Relaxed point defects in KNaNb2Te4 (Pnnm)

Each is one defect in a periodic cell, named by the atoms that it adds and removes. Nearby atoms may have rearranged, and its site needn't be the most stable one. Unless it was free, the lattice is the bulk crystal's, which may come from another functional.

Nb in place of one Na atom (K8Na7Nb17Te32, charge -1, atomic moments summing to 0.8 μB), relaxed in r2SCAN+rVV10:
64
Lattice="-6.6308 0 7.6324 -6.6308 0 -7.6324 0 -16.8345 0" pbc="T T T"
Te -7.674 -10.748 -5.807
Te -5.583 -6.078 -5.804
Te -7.793 -14.344 -5.725
Te -5.464 -2.484 -5.727
Na -6.63 -8.419 -3.944
K -6.629 -16.833 -3.811
Te -4.408 -14.341 -3.821
Nb -6.648 -12.591 -3.847
Te -4.477 -10.837 -3.811
Te -8.78 -5.991 -3.811
Nb -6.608 -4.236 -3.846
Te -8.851 -2.487 -3.822
Na -9.942 -16.822 -1.915
Na -3.319 -16.833 -1.919
Te -7.804 -14.327 -1.922
Nb -3.314 -12.554 -1.895
Nb -9.988 -12.545 -1.902
Te -7.725 -10.821 -1.919
K -9.95 -8.416 -1.907
K -3.308 -8.413 -1.909
Te -5.532 -6.008 -1.919
Nb -9.942 -4.274 -1.895
Nb -3.269 -4.285 -1.902
Te -5.451 -2.503 -1.921
K -6.629 -16.831 -0.006
Te -11.033 -14.355 -0.005
Te -4.409 -14.358 -0.005
Nb -6.654 -12.612 -0.004
Nb -0.018 -12.636 -0.005
Te -11.201 -10.764 -0.003
Te -4.493 -10.841 -0.005
Na -6.629 -8.418 -0.011
Nb -0.002 -8.447 0.002
Te -2.057 -6.067 -0.003
Te -8.764 -5.987 -0.005
Nb -13.242 -4.195 -0.005
Nb -6.603 -4.217 -0.005
Te -8.849 -2.47 -0.004
Te -2.226 -2.473 -0.004
Na -9.944 -16.82 1.907
Na -3.319 -16.831 1.908
Te -7.804 -14.328 1.913
Nb -3.313 -12.554 1.884
Nb -9.986 -12.545 1.893
Te -7.724 -10.819 1.909
K -9.948 -8.416 1.899
K -3.311 -8.413 1.901
Te -5.535 -6.01 1.908
Nb -9.945 -4.275 1.884
Nb -3.272 -4.285 1.892
Te -5.452 -2.5 1.911
K -6.628 -16.832 3.803
Te -4.407 -14.341 3.81
Nb -6.648 -12.592 3.836
Te -4.477 -10.837 3.801
Te -8.778 -5.991 3.8
Nb -6.607 -4.235 3.836
Te -8.85 -2.487 3.809
Na -6.628 -8.416 3.943
Te -7.794 -14.344 5.715
Te -5.463 -2.484 5.716
Te -7.676 -10.752 5.795
Te -5.579 -6.073 5.793
K -6.629 -16.832 7.627

Nb in place of one Te atom (K8Na8Nb17Te31, charge -1), relaxed in r2SCAN+rVV10:
64
Lattice="-6.6308 0 7.6324 -6.6308 0 -7.6324 0 -16.8345 0" pbc="T T T"
Te -7.773 -14.396 -5.723
Te -7.719 -10.867 -5.709
Te -5.554 -6.009 -5.73
Te -5.47 -2.494 -5.715
Te -4.418 -14.41 -3.859
Nb -6.659 -12.654 -3.79
Te -4.533 -10.822 -3.76
Na -6.637 -8.391 -3.815
Te -8.791 -5.991 -3.818
Nb -6.624 -4.222 -3.817
Te -8.863 -2.467 -3.811
K -6.633 -0.015 -3.813
Nb -9.87 -12.501 -2.057
Na -3.307 -16.829 -1.928
Te -7.852 -14.409 -1.87
Nb -3.342 -12.615 -1.923
Te -7.661 -10.789 -1.904
K -9.971 -8.45 -1.898
K -3.297 -8.432 -1.884
Te -5.532 -6.008 -1.915
Nb -9.935 -4.272 -1.909
Nb -3.292 -4.255 -1.905
Te -5.469 -2.492 -1.907
Na -9.995 -0.016 -1.762
K -13.153 -16.806 0.001
Te -4.425 -14.397 0.001
Nb -10.791 -13.954 -0.002
Nb -6.68 -12.653 -0.001
Nb -0.026 -12.664 -0.002
Te -11.064 -10.967 -0.001
Te -4.465 -10.911 0
Na -13.238 -8.492 -0.001
Na -6.592 -8.395 -0.001
Te -8.779 -6.004 -0.001
Te -2.135 -5.976 0
Nb -13.241 -4.205 -0.001
Nb -6.608 -4.234 -0.001
Te -8.841 -2.513 -0.001
Te -2.211 -2.445 -0.001
K -6.678 -0.033 -0.001
Na -9.982 -0.032 1.78
Na -3.306 -16.828 1.929
Te -7.851 -14.409 1.869
Nb -3.34 -12.614 1.922
Te -7.662 -10.791 1.902
K -9.971 -8.45 1.896
K -3.297 -8.432 1.882
Te -5.532 -6.008 1.913
Nb -9.934 -4.272 1.908
Nb -3.292 -4.255 1.904
Te -5.468 -2.492 1.905
Nb -9.87 -12.502 2.054
Nb -6.659 -12.654 3.789
Te -4.534 -10.821 3.757
Na -6.638 -8.39 3.811
Te -8.789 -5.99 3.817
Nb -6.621 -4.222 3.815
Te -8.86 -2.467 3.811
K -6.631 -0.015 3.812
Te -4.419 -14.409 3.857
Te -7.774 -14.398 5.721
Te -7.72 -10.867 5.707
Te -5.555 -6.009 5.728
Te -5.471 -2.495 5.714

Nb in place of one Te atom (K8Na8Nb17Te31, charge -3), relaxed in r2SCAN+rVV10:
64
Lattice="-6.6308 0 7.6324 -6.6308 0 -7.6324 0 -16.8345 0" pbc="T T T"
Te -7.68 -10.91 -5.754
Te -7.751 -14.382 -5.724
Te -5.557 -6.006 -5.731
Te -5.469 -2.474 -5.709
Na -6.672 -8.461 -3.793
Te -8.789 -5.988 -3.813
Nb -6.619 -4.22 -3.81
Te -8.866 -2.459 -3.807
K -6.661 -0.001 -3.797
Te -4.466 -14.441 -3.743
Nb -6.665 -12.642 -3.742
Te -4.581 -10.757 -3.675
Nb -10.015 -12.518 -2.208
Na -3.287 -16.77 -1.893
Te -7.927 -14.397 -1.872
Nb -3.372 -12.606 -1.882
Te -7.742 -10.836 -1.899
K -10.002 -8.48 -1.917
K -3.245 -8.438 -1.856
Te -5.521 -6.013 -1.91
Nb -9.938 -4.264 -1.899
Nb -3.285 -4.242 -1.906
Te -5.471 -2.483 -1.895
Na -10.009 -16.808 -1.83
K -6.708 -16.821 0
K -13.051 -16.717 -0.001
Te -4.423 -14.419 -0.001
Nb -10.325 -13.909 0.001
Nb -13.119 -12.737 0
Nb -6.654 -12.669 -0.001
Te -10.975 -11.015 0
Te -4.495 -10.877 0.001
Na -13.215 -8.603 0
Na -6.635 -8.487 -0.002
Te -8.787 -6.019 -0.001
Te -2.122 -5.959 -0.001
Nb -13.227 -4.188 -0.001
Nb -6.616 -4.242 0
Te -8.844 -2.494 -0.001
Te -2.195 -2.423 0
Na -10.007 -16.816 1.831
Na -3.286 -16.769 1.893
Te -7.927 -14.396 1.87
Nb -3.37 -12.608 1.881
Te -7.742 -10.837 1.897
K -10.001 -8.479 1.916
K -3.245 -8.438 1.856
Te -5.522 -6.014 1.909
Nb -9.938 -4.264 1.898
Nb -3.286 -4.243 1.904
Te -5.471 -2.482 1.894
Nb -10.015 -12.518 2.21
Te -4.466 -14.44 3.743
Nb -6.667 -12.642 3.742
Te -4.58 -10.761 3.673
Na -6.671 -8.464 3.791
Te -8.788 -5.988 3.811
Nb -6.618 -4.22 3.809
Te -8.864 -2.458 3.804
K -6.661 0 3.797
Te -7.754 -14.382 5.724
Te -5.557 -6.007 5.729
Te -5.469 -2.473 5.708
Te -7.682 -10.91 5.754

Nb in place of one Te atom (K8Na8Nb17Te31, charge -2, atomic moments summing to 0.8 μB), relaxed in r2SCAN+rVV10:
64
Lattice="-6.6308 0 7.6324 -6.6308 0 -7.6324 0 -16.8345 0" pbc="T T T"
Te -7.77 -14.391 -5.728
Te -7.694 -10.904 -5.748
Te -5.562 -6.008 -5.73
Te -5.47 -2.481 -5.71
Te -4.456 -14.419 -3.771
Nb -6.681 -12.648 -3.762
Na -6.662 -8.438 -3.8
Te -8.791 -5.988 -3.814
Nb -6.621 -4.219 -3.811
Te -8.865 -2.463 -3.807
K -6.653 -0.002 -3.801
Te -4.579 -10.778 -3.691
Nb -9.944 -12.5 -2.184
Na -3.297 -16.778 -1.904
Te -7.909 -14.401 -1.86
Nb -3.367 -12.605 -1.88
Te -7.707 -10.808 -1.901
K -9.994 -8.469 -1.913
K -3.259 -8.434 -1.867
Te -5.526 -6.011 -1.912
Nb -9.938 -4.27 -1.903
Nb -3.289 -4.249 -1.904
Te -5.469 -2.485 -1.899
Na -9.994 -0.021 -1.799
K -13.078 -16.744 -0.001
Te -4.434 -14.413 0
Nb -10.451 -13.918 0
Nb -13.159 -12.722 0
Nb -6.665 -12.657 0
Te -10.982 -11.01 0
Te -4.489 -10.879 0
Na -13.213 -8.593 0
Na -6.608 -8.451 0
Te -8.783 -6.015 0
Te -2.126 -5.963 0
Nb -13.233 -4.192 -0.001
Nb -6.61 -4.239 0
Te -8.843 -2.507 -0.001
Te -2.201 -2.429 -0.001
K -6.703 -0.007 -0.001
Na -9.993 -0.016 1.793
Na -3.296 -16.779 1.9
Te -7.909 -14.401 1.86
Nb -3.367 -12.605 1.88
Te -7.708 -10.808 1.901
K -9.995 -8.468 1.912
K -3.259 -8.435 1.867
Te -5.525 -6.011 1.911
Nb -9.939 -4.27 1.902
Nb -3.29 -4.247 1.903
Te -5.47 -2.485 1.899
Nb -9.944 -12.5 2.184
Te -4.579 -10.779 3.69
Te -4.456 -14.42 3.771
Nb -6.681 -12.648 3.762
Na -6.661 -8.438 3.799
Te -8.791 -5.989 3.812
Nb -6.621 -4.22 3.811
Te -8.865 -2.464 3.806
K -6.654 -0.002 3.8
Te -7.771 -14.39 5.728
Te -7.694 -10.904 5.748
Te -5.56 -6.008 5.729
Te -5.469 -2.481 5.708

Te in place of one K atom (K7Na8Nb16Te33, charge -1), loosely relaxed in r2SCAN+rVV10:
64
Lattice="-6.6308 0 7.6324 -6.6308 0 -7.6324 0 -16.8345 0" pbc="T T T"
Te -7.84 -14.301 -5.774
Te -5.535 -2.628 -5.807
Te -7.781 -10.767 -5.667
Te -5.571 -6.058 -5.737
K -6.59 -0.014 -4.051
Te -8.818 -5.999 -3.853
Te -4.417 -14.359 -3.801
Nb -6.68 -12.625 -3.827
Te -4.535 -10.832 -3.815
Na -6.663 -8.383 -3.827
Nb -6.657 -4.245 -3.838
Te -8.881 -2.479 -3.831
Nb -9.975 -12.537 -1.978
Te -5.49 -2.47 -1.954
Te -7.84 -14.384 -1.94
Nb -3.36 -12.553 -1.923
Te -7.718 -10.841 -1.906
K -9.931 -8.43 -1.934
K -3.388 -8.41 -1.92
Te -5.574 -6.001 -1.929
Nb -9.95 -4.298 -1.928
Nb -3.325 -4.262 -1.91
Na -9.953 -0.104 -1.895
Na -3.201 -0.018 -1.774
Te -4.419 -14.358 -0.004
Te -11.178 -14.074 -0.019
Nb -6.685 -12.656 -0.01
Nb -0.152 -12.483 -0.002
Te -4.536 -10.857 -0.01
Te -11.135 -10.807 -0.013
Na -6.654 -8.409 -0.015
Na -0.033 -8.414 -0.019
Te -8.776 -6.006 -0.024
Te -2.21 -6.021 -0.023
Nb -6.62 -4.21 -0.028
Te -8.85 -2.505 -0.02
Te -2.18 -2.474 -0.025
K -6.647 -0.003 -0.018
Te -11.92 -16.723 0.403
Na -3.171 -0.023 1.821
Te -7.821 -14.368 1.929
Nb -3.372 -12.547 1.917
Te -7.721 -10.842 1.893
K -9.947 -8.426 1.902
K -3.379 -8.413 1.888
Te -5.561 -6.011 1.857
Nb -9.945 -4.296 1.877
Nb -3.321 -4.257 1.87
Te -5.491 -2.468 1.903
Nb -9.979 -12.542 1.952
Na -9.67 -0.036 2.185
Te -4.427 -14.363 3.797
Nb -6.68 -12.62 3.826
Te -4.54 -10.823 3.798
Na -6.667 -8.388 3.8
Te -8.817 -6.002 3.81
Nb -6.633 -4.267 3.772
Te -8.858 -2.504 3.803
K -6.578 -0.009 4.091
Te -7.782 -10.763 5.664
Te -5.556 -6.077 5.67
Te -5.518 -2.599 5.692
Te -7.822 -14.316 5.78
Nb -6.655 -4.315 7.575

Te in place of one K atom (K7Na8Nb16Te33, charge -3), relaxed in r2SCAN+rVV10:
64
Lattice="-6.6308 0 7.6324 -6.6308 0 -7.6324 0 -16.8345 0" pbc="T T T"
Te -7.77 -14.215 -5.739
Te -7.719 -10.739 -5.697
Te -5.544 -6.098 -5.697
Te -5.489 -2.628 -5.733
K -6.624 -0.001 -4.035
Te -4.39 -14.335 -3.812
Nb -6.638 -12.562 -3.806
Te -4.476 -10.801 -3.824
Na -6.629 -8.419 -3.832
Te -8.782 -6.037 -3.827
Nb -6.621 -4.277 -3.803
Te -8.869 -2.502 -3.81
Te -7.793 -14.354 -1.933
Nb -9.927 -12.512 -1.92
Nb -3.326 -12.507 -1.919
Te -7.685 -10.799 -1.89
K -9.905 -8.418 -1.914
K -3.355 -8.417 -1.913
Te -5.575 -6.037 -1.888
Nb -9.934 -4.334 -1.921
Nb -3.329 -4.323 -1.919
Te -5.462 -2.481 -1.934
Na -10.348 -16.819 -1.693
Na -2.911 -0.015 -1.699
Te -4.37 -14.343 -0.002
Te -11.031 -14.214 -0.001
Nb -6.647 -12.624 -0.003
Nb -0.008 -12.485 -0.003
Te -11.067 -10.77 -0.003
Te -4.498 -10.825 -0.003
Na -6.628 -8.42 -0.008
Te -2.189 -6.064 -0.002
Te -8.758 -6.012 -0.004
Nb -13.251 -4.348 -0.004
Nb -6.611 -4.209 -0.004
Te -2.223 -2.611 -0.002
Te -8.893 -2.496 -0.005
Te -13.21 0 -0.004
K -6.632 -0.002 -0.004
Na -10.344 -0.001 1.687
Na -2.912 -0.013 1.697
Te -7.792 -14.354 1.928
Nb -9.926 -12.51 1.916
Nb -3.325 -12.506 1.913
Te -7.683 -10.797 1.883
K -9.905 -8.418 1.908
K -3.354 -8.418 1.907
Te -5.576 -6.038 1.88
Nb -9.935 -4.333 1.912
Nb -3.331 -4.324 1.913
Te -5.464 -2.481 1.926
Te -4.392 -14.334 3.805
Nb -6.639 -12.56 3.801
Te -4.476 -10.801 3.82
Na -6.629 -8.419 3.829
Te -8.782 -6.035 3.819
Nb -6.619 -4.277 3.796
Te -8.867 -2.503 3.803
K -6.626 -0.001 4.027
Te -7.771 -14.215 5.732
Te -7.722 -10.74 5.691
Te -5.542 -6.098 5.69
Te -5.487 -2.626 5.726
Na -6.628 -8.42 7.627

Te in place of one K atom (K7Na8Nb16Te33, charge -2, atomic moments summing to 0.7 μB), relaxed in r2SCAN+rVV10:
64
Lattice="-6.6308 0 7.6324 -6.6308 0 -7.6324 0 -16.8345 0" pbc="T T T"
Te -7.774 -14.227 -5.721
Te -7.712 -10.759 -5.704
Te -5.55 -6.079 -5.705
Te -5.486 -2.617 -5.717
K -6.625 -0.001 -4.009
Te -4.388 -14.338 -3.816
Nb -6.629 -12.571 -3.802
Te -4.47 -10.806 -3.825
Na -6.629 -8.418 -3.833
Te -8.79 -6.03 -3.827
Nb -6.631 -4.268 -3.799
Te -8.871 -2.498 -3.817
Te -7.788 -14.355 -1.931
Nb -9.923 -12.52 -1.923
Nb -3.328 -12.519 -1.923
Te -7.683 -10.804 -1.891
K -9.91 -8.417 -1.91
K -3.349 -8.419 -1.909
Te -5.576 -6.032 -1.889
Nb -9.932 -4.319 -1.923
Nb -3.334 -4.313 -1.92
Te -5.47 -2.481 -1.931
Na -10.318 -16.826 -1.714
Na -2.934 -0.009 -1.716
Te -4.369 -14.345 -0.003
Te -11.006 -14.226 -0.002
Nb -6.641 -12.63 -0.003
Te -11.07 -10.786 -0.003
Te -4.492 -10.834 -0.002
Na -6.629 -8.42 -0.007
Te -8.764 -6.004 -0.004
Te -2.188 -6.048 -0.004
Nb -6.618 -4.205 -0.004
Te -2.248 -2.597 -0.003
Te -8.891 -2.492 -0.003
Te -13.198 -0.002 -0.005
K -6.63 -0.001 -0.003
Na -10.318 0.001 1.708
Na -2.933 -0.008 1.711
Te -7.788 -14.356 1.926
Nb -9.922 -12.52 1.918
Nb -3.327 -12.519 1.918
Te -7.681 -10.803 1.885
K -9.91 -8.417 1.904
K -3.349 -8.419 1.903
Te -5.578 -6.033 1.881
Nb -9.932 -4.32 1.915
Nb -3.335 -4.315 1.914
Te -5.469 -2.48 1.924
Te -4.389 -14.339 3.811
Nb -6.629 -12.571 3.796
Te -4.47 -10.806 3.82
Na -6.629 -8.418 3.828
Te -8.79 -6.03 3.821
Nb -6.632 -4.267 3.791
Te -8.872 -2.498 3.808
K -6.626 -0.002 4.003
Te -7.775 -14.227 5.715
Te -7.714 -10.76 5.697
Te -5.549 -6.078 5.696
Te -5.486 -2.617 5.71
Nb -6.631 -12.518 7.629
Na -6.629 -8.419 7.625
Nb -6.63 -4.318 7.629

Te in place of one Na atom (K8Na7Nb16Te33, charge -1), relaxed in r2SCAN+rVV10:
64
Lattice="-6.6308 0 7.6324 -6.6308 0 -7.6324 0 -16.8345 0" pbc="T T T"
Nb -6.669 -4.06 -7.564
K -6.628 -0.004 -7.603
Nb -6.588 -12.791 -7.547
Te -7.789 -14.468 -5.657
Te -7.671 -10.951 -5.705
Te -5.589 -5.895 -5.715
Te -5.473 -2.382 -5.669
Na -6.636 -8.416 -3.92
Te -4.395 -14.469 -3.78
Nb -6.627 -12.71 -3.785
Te -4.455 -10.933 -3.789
Te -8.808 -5.911 -3.798
Nb -6.633 -4.135 -3.792
Te -8.864 -2.375 -3.791
K -6.628 -0.006 -3.747
Na -3.324 -16.832 -1.886
Te -7.77 -14.41 -1.869
Nb -9.938 -12.666 -1.892
Nb -3.366 -12.683 -1.864
Te -7.713 -10.889 -1.895
K -10.032 -8.421 -1.888
K -3.244 -8.424 -1.89
Te -5.545 -5.955 -1.906
Nb -9.896 -4.159 -1.874
Nb -3.318 -4.18 -1.903
Te -5.485 -2.435 -1.876
Na -9.935 -0.016 -1.889
Na -6.634 -8.419 -0.115
Te -10.967 -14.497 0.024
Te -4.41 -14.448 0.047
Nb -6.638 -12.679 0.037
Te -4.462 -10.915 0.04
Te -8.8 -5.932 0.029
Te -2.199 -5.833 0.042
Nb -6.624 -4.166 0.023
Te -8.851 -2.396 0.037
Te -2.287 -2.35 0.012
K -6.631 -0.005 0.014
Te -11.062 -11.013 0.052
K -10.126 -8.424 1.823
K -3.134 -8.424 1.821
Te -7.76 -14.43 1.931
Nb -3.297 -12.669 1.935
Te -7.74 -10.902 1.941
Te -5.515 -5.939 1.924
Nb -9.963 -4.177 1.925
Nb -3.328 -4.145 1.94
Te -5.502 -2.414 1.92
Na -9.934 -0.005 1.939
Na -3.33 -0.012 1.933
Nb -9.93 -12.697 1.951
Na -6.639 -8.387 3.354
Te -4.374 -14.455 3.839
Nb -6.603 -12.716 3.821
Te -4.437 -10.924 3.808
Te -8.821 -5.924 3.798
Nb -6.652 -4.132 3.815
Te -8.883 -2.392 3.827
K -6.63 -0.005 3.842
Te -5.466 -2.4 5.742
Te -7.795 -14.444 5.751
Te -7.696 -11.112 5.817
Te -5.554 -5.747 5.805
Te -6.644 -8.439 6.225

Te in place of one Na atom (K8Na7Nb16Te33, charge -3), relaxed in r2SCAN+rVV10:
64
Lattice="-6.6308 0 7.6324 -6.6308 0 -7.6324 0 -16.8345 0" pbc="T T T"
Te -7.819 -14.491 -5.709
Te -7.736 -11.056 -5.71
Te -5.526 -5.788 -5.709
Te -5.444 -2.354 -5.709
Na -6.623 -8.411 -4.261
Te -4.404 -14.498 -3.831
Nb -6.642 -12.759 -3.798
Te -4.471 -10.935 -3.821
Te -8.787 -5.909 -3.821
Nb -6.618 -4.084 -3.796
Te -8.858 -2.348 -3.83
K -6.631 -0.005 -3.8
Te -7.789 -14.453 -1.899
Nb -9.945 -12.712 -1.929
Nb -3.36 -12.718 -1.927
Te -7.746 -10.896 -1.941
Te -5.515 -5.951 -1.941
Nb -9.905 -4.128 -1.928
Nb -3.317 -4.134 -1.932
Te -5.474 -2.392 -1.895
Na -9.941 -0.015 -1.913
Na -3.323 -0.001 -1.912
K -10.136 -8.414 -1.808
K -3.111 -8.43 -1.798
Te -11.003 -14.515 -0.01
Te -4.436 -14.465 -0.005
Nb -0.016 -12.805 -0.008
Nb -6.676 -12.694 -0.009
Te -11.083 -11.069 -0.007
Te -4.476 -10.943 -0.007
Na -6.634 -8.421 0.014
Te -8.789 -5.901 -0.007
Te -2.178 -5.777 -0.006
Nb -6.585 -4.154 -0.009
Nb -13.244 -4.04 -0.01
Te -8.825 -2.382 -0.006
Te -2.26 -2.333 -0.009
K -6.633 -0.004 -0.012
K -10.147 -8.417 1.781
K -3.106 -8.43 1.778
Te -7.785 -14.456 1.879
Nb -9.942 -12.716 1.912
Nb -3.352 -12.712 1.911
Te -7.746 -10.897 1.924
Te -5.515 -5.95 1.923
Nb -9.911 -4.132 1.912
Nb -3.32 -4.13 1.914
Te -5.476 -2.387 1.875
Na -9.94 -0.012 1.893
Na -3.326 -0.002 1.891
Te -4.402 -14.494 3.812
Nb -6.643 -12.76 3.78
Te -4.474 -10.933 3.802
Te -8.786 -5.912 3.801
Nb -6.618 -4.083 3.774
Te -8.859 -2.351 3.811
K -6.631 -0.004 3.781
Na -6.629 -8.431 4.292
Te -7.821 -14.491 5.692
Te -7.747 -11.065 5.692
Te -5.518 -5.781 5.685
Te -5.442 -2.353 5.688
Te -6.606 -8.421 7.586
K -6.632 -0.006 7.624

Te in place of one Na atom (K8Na7Nb16Te33, charge -2, atomic moments summing to 0.7 μB), relaxed in r2SCAN+rVV10:
64
Lattice="-6.6308 0 7.6324 -6.6308 0 -7.6324 0 -16.8345 0" pbc="T T T"
Te -7.82 -14.478 -5.709
Te -7.746 -11.049 -5.695
Te -5.515 -5.793 -5.695
Te -5.444 -2.367 -5.711
Na -6.622 -8.414 -4.233
Te -4.405 -14.491 -3.83
Nb -6.643 -12.751 -3.792
Te -4.478 -10.933 -3.821
Te -8.783 -5.912 -3.82
Nb -6.618 -4.093 -3.791
Te -8.857 -2.356 -3.832
K -6.632 -0.006 -3.799
Te -7.792 -14.447 -1.896
Nb -9.947 -12.7 -1.933
Nb -3.366 -12.708 -1.93
Te -7.746 -10.894 -1.937
Te -5.514 -5.952 -1.936
Nb -9.898 -4.137 -1.929
Nb -3.315 -4.145 -1.933
Te -5.471 -2.398 -1.894
Na -9.944 -0.014 -1.911
Na -3.32 -0.002 -1.909
K -10.121 -8.415 -1.815
K -3.13 -8.43 -1.811
Te -11.011 -14.498 -0.009
Te -4.435 -14.459 -0.005
Nb -0.026 -12.785 -0.008
Nb -6.673 -12.687 -0.009
Te -11.084 -11.062 -0.008
Te -4.476 -10.939 -0.007
Na -6.632 -8.421 0.009
Te -8.786 -5.904 -0.007
Te -2.178 -5.787 -0.009
Nb -6.588 -4.159 -0.009
Nb -13.238 -4.061 -0.009
Te -8.825 -2.386 -0.006
Te -2.252 -2.349 -0.009
K -6.632 -0.004 -0.009
K -10.13 -8.417 1.79
K -3.124 -8.428 1.789
Te -7.791 -14.447 1.877
Nb -9.947 -12.702 1.916
Nb -3.36 -12.702 1.915
Te -7.747 -10.894 1.92
Te -5.514 -5.952 1.919
Nb -9.902 -4.142 1.914
Nb -3.316 -4.145 1.915
Te -5.471 -2.397 1.875
Na -9.942 -0.01 1.891
Na -3.322 -0.003 1.89
Te -4.404 -14.489 3.812
Nb -6.643 -12.752 3.774
Te -4.479 -10.93 3.803
Te -8.783 -5.914 3.802
Nb -6.62 -4.093 3.771
Te -8.858 -2.357 3.811
K -6.631 -0.005 3.779
Na -6.626 -8.426 4.256
Te -7.822 -14.48 5.691
Te -7.756 -11.059 5.677
Te -5.509 -5.785 5.675
Te -5.444 -2.366 5.69
Te -6.598 -8.421 7.585
K -6.632 -0.005 7.624

Te in place of one Nb atom (K8Na8Nb15Te33, charge +1), relaxed in r2SCAN+rVV10:
64
Lattice="-6.6308 0 7.6324 -6.6308 0 -7.6324 0 -16.8345 0" pbc="T T T"
Te -6.146 -12.701 -6.76
Te -5.558 -5.977 -5.76
Te -5.481 -2.454 -5.765
Te -8.07 -14.473 -5.522
Te -7.937 -10.785 -5.536
Te -4.436 -14.417 -3.881
Te -4.53 -10.859 -3.888
Na -6.631 -8.282 -3.853
Te -8.79 -5.928 -3.861
Nb -6.715 -12.662 -3.754
Nb -6.613 -4.178 -3.846
Te -8.866 -2.453 -3.845
K -6.609 -0.058 -3.833
Nb -9.795 -12.601 -1.998
Nb -3.386 -12.594 -2.021
K -9.897 -8.342 -2.008
Na -9.913 -0.173 -1.966
Te -7.714 -14.445 -1.878
Te -7.631 -10.805 -1.876
K -3.348 -8.408 -1.939
Te -5.556 -5.966 -1.924
Nb -9.949 -4.227 -1.927
Nb -3.31 -4.23 -1.916
Te -5.472 -2.464 -1.92
Na -3.284 -0.024 -1.949
Te -10.718 -14.51 -0.102
Te -10.835 -10.805 -0.108
K -0.006 -16.735 -0.005
Te -4.381 -14.375 -0.031
Nb -6.63 -12.656 -0.01
Te -4.462 -10.895 -0.026
Na -6.646 -8.312 -0.006
Te -8.797 -5.952 -0.025
Te -2.161 -5.964 -0.021
Nb -6.633 -4.18 -0.017
Te -8.866 -2.446 -0.02
Te -2.229 -2.425 -0.029
K -6.603 -0.042 0.007
Te -7.754 -14.401 1.88
Nb -9.878 -12.606 1.874
Te -7.68 -10.836 1.863
K -9.929 -8.38 1.924
K -3.424 -8.359 1.879
Te -5.577 -5.953 1.903
Nb -9.952 -4.231 1.879
Nb -3.316 -4.223 1.867
Te -5.494 -2.466 1.906
Na -3.379 -0.165 1.885
Na -9.923 -0.111 1.893
Nb -3.49 -12.603 2.011
Nb -6.672 -12.644 3.75
Te -8.802 -5.94 3.803
Nb -6.637 -4.177 3.82
Te -8.886 -2.45 3.796
K -6.682 -0.024 3.833
Te -4.482 -14.41 3.892
Te -4.553 -10.851 3.881
Na -6.707 -8.352 3.862
Te -7.784 -10.861 5.642
Te -7.858 -14.339 5.663
Te -5.556 -5.974 5.712
Te -5.485 -2.449 5.721
Na -6.644 -8.481 7.57
Nb -6.635 -4.184 7.609

Te in place of one Nb atom (K8Na8Nb15Te33, charge -1, atomic moments summing to 1.6 μB), loosely relaxed in r2SCAN+rVV10:
64
Lattice="-6.6308 0 7.6324 -6.6308 0 -7.6324 0 -16.8345 0" pbc="T T T"
Te -7.086 -12.674 -6.856
Te -5.477 -2.459 -5.759
Te -5.543 -5.972 -5.748
Te -8.124 -14.831 -5.336
Te -7.936 -10.393 -5.276
Te -4.466 -14.349 -4.032
Te -4.547 -10.934 -4.004
Nb -6.831 -12.658 -3.934
Te -8.803 -5.941 -3.84
Nb -6.614 -4.186 -3.83
Te -8.856 -2.441 -3.817
Na -6.581 -8.202 -3.749
K -6.483 -0.111 -3.725
Nb -3.378 -12.615 -2.102
Na -3.263 -16.719 -1.982
K -9.884 -8.465 -1.975
K -3.372 -8.457 -1.982
Na -9.877 -16.742 -1.944
Te -7.648 -14.404 -1.876
Nb -9.74 -12.598 -1.907
Te -7.559 -10.847 -1.859
Te -5.537 -5.964 -1.895
Nb -9.942 -4.229 -1.918
Nb -3.274 -4.248 -1.912
Te -5.43 -2.499 -1.898
Te -10.855 -14.413 -0.034
Te -4.281 -14.35 -0.015
Te -10.991 -10.926 -0.034
Te -4.335 -10.948 -0.023
Na -0.027 -8.705 -0.012
Na -6.614 -8.373 -0.031
Te -8.798 -5.961 -0.024
Te -2.152 -5.985 -0.006
Nb -6.644 -4.177 -0.008
Te -8.864 -2.427 -0.025
Te -2.211 -2.432 -0.031
K -6.535 -0.039 -0.043
Nb -6.582 -12.661 0.076
Na -9.925 -16.821 1.81
Te -7.706 -14.522 1.83
Nb -9.672 -12.593 1.831
Te -7.605 -10.704 1.797
K -9.955 -8.421 1.873
K -3.559 -8.331 1.872
Te -5.594 -5.923 1.919
Nb -9.936 -4.226 1.883
Nb -3.304 -4.22 1.884
Te -5.5 -2.474 1.917
Na -3.44 -0.209 1.879
Nb -3.161 -12.595 2.043
Nb -6.778 -12.631 3.605
Na -6.682 -8.422 3.844
Te -8.792 -5.959 3.794
Nb -6.638 -4.172 3.85
Te -8.88 -2.434 3.806
K -6.61 -0.017 3.843
Te -4.481 -14.306 3.899
Te -4.529 -10.937 3.882
Te -7.794 -10.833 5.543
Te -7.857 -14.366 5.567
Te -5.543 -5.995 5.722
Te -5.465 -2.444 5.741
K -6.619 -16.692 7.613
Nb -6.625 -4.194 7.614
